Relaxed point defects in P4O3S6 (P21/m)

Each is one defect in a periodic cell, named by the atoms that it adds and removes. Nearby atoms may have rearranged, and its site needn't be the most stable one. Unless it was free, the lattice is the bulk crystal's, which may come from another functional.

Mn in place of one P atom (MnO18P23S36, charge -2, atomic moments summing to 3.9 μB), loosely relaxed in HSE06:
78
Lattice="8.2711 0 -6.7553 0 12.1715 0 11.3889 0 6.9545" pbc="T T T"
S 7.491 3.037 -5.806
P 8.925 3.032 -4.535
S 10.041 7.439 -4.531
S 10.044 10.825 -4.535
O 8.789 1.803 -3.5
Mn 12.123 3.03 -3.474
O 8.807 4.274 -3.514
P 9.335 9.134 -3.492
P 5.451 3.046 -3.132
O 5.985 7.888 -3.06
O 12.544 7.899 -3.075
O 5.983 10.365 -3.059
O 12.548 10.365 -3.079
S 11.322 1.16 -2.083
S 4.647 1.36 -2.125
S 4.643 4.725 -2.117
S 11.336 4.914 -2.095
P 5.735 9.125 -2.07
P 12.312 9.133 -2.08
P 9.37 1.566 -2.002
P 15.894 1.578 -2.007
P 9.382 4.522 -2.016
P 15.89 4.512 -2.004
O 2.299 3.038 -1.651
S 3.708 9.124 -1.722
S 10.313 9.139 -1.625
O 9.153 3.048 -1.391
O 15.56 3.044 -1.424
S 14.915 0.195 -1.179
S 14.909 5.892 -1.172
S 8.253 0.306 -1.093
S 8.27 5.798 -1.123
S 13.441 9.134 -0.58
S 6.805 9.125 -0.537
S 12.918 3.045 0.633
S 4.74 6.301 1.268
S 4.747 11.956 1.263
S 2.426 3.01 1.362
S 5.458 3.045 1.435
S 11.459 6.298 1.389
S 11.445 11.969 1.398
S 17.953 6.268 1.524
O 4.044 9.129 1.549
S 17.949 11.986 1.524
O 10.766 9.131 1.655
O 17.29 9.127 1.755
S 15.96 3.045 1.899
S 9.708 3.051 1.997
P 7.319 3.047 2.167
P 13.932 3.044 2.202
S 8.454 7.432 2.218
P 3.814 7.658 2.159
P 10.504 7.656 2.238
P 3.817 10.602 2.155
P 10.497 10.604 2.243
S 8.446 10.816 2.227
S 14.964 7.442 2.304
P 17.012 7.656 2.346
P 17.011 10.597 2.347
S 14.962 10.807 2.308
O 7.291 1.777 3.214
O 13.644 1.793 3.182
O 7.289 4.314 3.217
O 13.641 4.291 3.186
P 7.702 9.119 3.242
P 14.198 9.123 3.326
O 10.873 7.889 3.789
O 10.868 10.366 3.794
P 10.456 3.043 3.876
P 13.995 1.575 4.732
P 13.992 4.504 4.737
P 10.611 9.125 4.774
S 9.646 1.358 4.922
S 9.642 4.726 4.921
S 8.597 9.12 5.156
S 13.047 0.176 5.549
S 13.04 5.897 5.559
S 11.686 9.125 6.314

Mn in place of one P atom (MnO18P23S36, charge -3, atomic moments summing to 4.5 μB), relaxed in HSE06:
78
Lattice="8.2711 0 -6.7553 0 12.1715 0 11.3889 0 6.9545" pbc="T T T"
S 7.52 2.98 -5.829
S 6.635 6.26 -5.276
S 6.618 11.937 -5.319
P 8.947 2.942 -4.56
S 10.104 7.477 -4.561
S 10.11 10.844 -4.574
P 5.601 7.641 -4.516
P 5.592 10.563 -4.537
O 8.921 4.247 -3.618
O 8.747 1.789 -3.45
Mn 12.131 2.932 -3.521
P 9.339 9.166 -3.543
P 5.455 3.082 -3.146
O 5.848 7.872 -2.968
O 12.539 7.918 -2.997
O 5.833 10.358 -2.984
O 12.552 10.399 -3
S 4.661 1.366 -2.184
S 11.425 4.865 -2.199
P 9.456 4.558 -2.119
S 4.616 4.728 -2.106
S 11.287 1.17 -2.035
P 9.342 1.61 -1.95
P 15.886 1.584 -2.041
P 15.901 4.519 -2.035
P 12.277 9.162 -2.018
P 5.6 9.119 -1.931
O 2.298 3.001 -1.676
S 10.261 9.179 -1.644
O 15.557 3.052 -1.46
O 9.174 3.128 -1.418
S 3.727 9.103 -1.4
S 8.367 5.904 -1.313
S 14.893 0.213 -1.218
S 14.925 5.9 -1.207
S 8.21 0.426 -0.969
S 6.979 9.142 -0.617
S 13.367 9.156 -0.492
S 12.921 3.11 0.613
S 2.44 2.735 1.345
S 5.467 3.075 1.406
S 4.826 6.324 1.361
S 11.41 6.305 1.374
S 4.85 11.983 1.363
S 11.401 11.976 1.436
O 4.163 9.157 1.644
O 10.713 9.137 1.664
O 17.335 9.099 1.845
S 15.961 3.112 1.886
S 9.724 3.047 1.98
P 7.334 3.058 2.13
S 14.972 7.418 2.095
S 14.965 10.781 2.07
P 13.936 3.086 2.184
S 8.418 7.434 2.211
P 3.877 7.689 2.216
P 10.464 7.66 2.24
P 3.886 10.625 2.214
S 8.41 10.818 2.246
P 10.458 10.602 2.272
P 14.092 9.104 3.006
O 13.656 1.81 3.127
O 7.294 1.789 3.178
O 7.308 4.322 3.184
O 13.62 4.302 3.194
P 7.662 9.114 3.243
O 10.837 7.877 3.791
O 10.83 10.352 3.817
P 10.464 3.039 3.859
P 14.007 1.552 4.673
P 13.969 4.486 4.752
P 10.575 9.104 4.791
S 9.636 1.359 4.902
S 9.653 4.718 4.917
S 8.556 9.099 5.159
S 13.063 0.137 5.456
S 12.993 5.835 5.613
S 11.634 9.092 6.332

Mn in place of one P atom (MnO18P23S36, charge -4, atomic moments summing to 4 μB), relaxed in HSE06:
78
Lattice="8.2711 0 -6.7553 0 12.1715 0 11.3889 0 6.9545" pbc="T T T"
S 7.64 3.046 -6.005
S 6.617 6.296 -5.267
S 6.617 11.966 -5.24
P 9.085 3.046 -4.775
S 10.132 7.449 -4.557
S 10.139 10.813 -4.567
P 5.589 7.665 -4.485
P 5.582 10.592 -4.476
O 8.954 1.786 -3.776
O 8.953 4.3 -3.769
Mn 12.23 3.047 -3.527
P 9.356 9.136 -3.544
P 5.439 3.063 -3.223
O 12.547 7.892 -2.955
O 12.554 10.37 -2.964
O 5.837 7.882 -2.934
O 5.808 10.364 -2.923
P 9.433 1.553 -2.253
S 11.392 1.181 -2.182
S 4.659 1.375 -2.205
P 9.429 4.525 -2.244
S 4.636 4.728 -2.185
S 11.387 4.902 -2.17
P 12.268 9.135 -1.983
P 15.981 1.572 -1.883
P 15.984 4.516 -1.896
P 5.589 9.115 -1.884
O 2.314 3.032 -1.706
O 9.171 3.037 -1.696
S 10.248 9.14 -1.631
S 16.817 9.118 -1.497
S 8.292 0.261 -1.434
S 8.284 5.809 -1.417
O 15.589 3.047 -1.339
S 3.72 9.089 -1.341
S 14.855 5.863 -1.163
S 14.856 0.231 -1.134
S 6.979 9.124 -0.58
S 13.321 9.137 -0.434
S 12.819 3.052 0.623
S 8.909 3.018 1.059
S 2.629 3.048 1.23
S 4.866 6.29 1.417
S 11.293 6.281 1.439
S 4.875 11.957 1.398
S 11.27 11.991 1.449
S 5.656 3.038 1.499
O 4.205 9.125 1.683
O 10.626 9.133 1.716
S 15.919 3.064 1.823
O 17.326 9.131 1.896
S 14.958 7.46 2.128
S 14.955 10.798 2.124
P 13.884 3.05 2.156
P 3.913 10.597 2.243
P 7.48 3.032 2.277
S 8.342 7.429 2.337
P 3.907 7.658 2.253
P 10.384 7.657 2.312
P 10.373 10.605 2.317
S 8.328 10.816 2.346
O 13.637 1.791 3.13
O 13.621 4.295 3.144
P 14.073 9.13 3.06
O 7.457 1.777 3.314
O 7.469 4.298 3.301
P 7.606 9.117 3.367
O 10.8 7.894 3.849
O 10.791 10.366 3.853
P 10.365 3.041 4.075
P 14.002 1.573 4.677
P 13.981 4.502 4.693
P 10.552 9.128 4.842
S 9.701 1.375 5.206
S 9.703 4.713 5.198
S 13.096 0.161 5.509
S 13.056 5.893 5.539
S 11.644 9.13 6.362

Mn in place of one P atom (MnO18P23S36, charge +2, atomic moments summing to 2.6 μB), loosely relaxed in HSE06:
78
Lattice="8.2711 0 -6.7553 0 12.1715 0 11.3889 0 6.9545" pbc="T T T"
S 7.739 3.292 -5.761
S 6.666 6.33 -5.366
S 10.087 7.522 -4.665
S 10.026 10.892 -4.654
P 5.669 7.701 -4.551
P 5.642 10.632 -4.604
P 9.086 3.009 -4.414
Mn 12.373 1.971 -3.964
P 9.293 9.182 -3.622
O 9.372 4.295 -3.493
O 8.719 1.921 -3.319
P 5.314 3.133 -3.196
O 12.483 7.951 -3.07
O 6.017 10.433 -3.054
O 6.043 7.947 -3.009
O 12.493 10.42 -2.999
S 12.181 4.002 -2.711
S 11.288 0.853 -2.197
S 4.57 1.404 -2.229
P 10.282 4.3 -2.161
S 4.532 4.761 -2.103
P 12.217 9.146 -2.031
P 5.766 9.207 -2.048
P 9.425 1.571 -1.902
P 15.805 4.567 -1.8
P 15.706 1.608 -1.707
O 2.195 3.034 -1.678
S 3.744 9.187 -1.683
S 10.183 9.252 -1.709
O 9.646 3.089 -1.347
O 15.536 3.11 -1.171
S 9.989 5.998 -1.235
S 14.973 6.002 -0.95
S 14.785 0.258 -0.805
S 8.32 0.482 -0.842
S 13.286 9.107 -0.498
S 6.856 9.253 -0.52
S 12.686 3.192 0.66
S 2.336 2.45 1.227
S 5.757 3.001 1.157
S 4.82 6.442 1.232
S 11.162 6.212 1.304
S 11.366 11.956 1.368
S 17.989 12.002 1.497
S 4.793 12.137 1.494
O 10.573 9.112 1.562
O 4.135 9.28 1.578
O 17.324 9.156 1.778
S 9.059 2.921 1.86
S 15.809 3.196 1.851
P 3.858 7.766 2.128
P 13.777 3.159 2.188
S 8.222 7.469 2.205
P 10.245 7.683 2.181
P 10.396 10.598 2.207
P 3.77 10.664 2.259
S 14.983 10.836 2.309
S 8.351 10.867 2.259
S 15.014 7.463 2.362
P 7.139 3.029 2.512
O 13.545 1.867 3.11
O 13.506 4.367 3.212
P 7.58 9.196 3.29
O 7.01 4.308 3.435
P 14.236 9.16 3.359
O 6.86 1.826 3.526
P 10.158 2.964 3.699
O 10.759 7.825 3.677
O 10.827 10.302 3.721
P 13.909 1.59 4.646
S 9.579 4.702 4.747
P 10.566 9.073 4.713
S 9.459 1.322 4.831
P 13.876 4.531 4.77
S 8.56 9.111 5.154
S 12.972 0.166 5.431
S 12.922 5.874 5.662
S 11.676 9.023 6.216
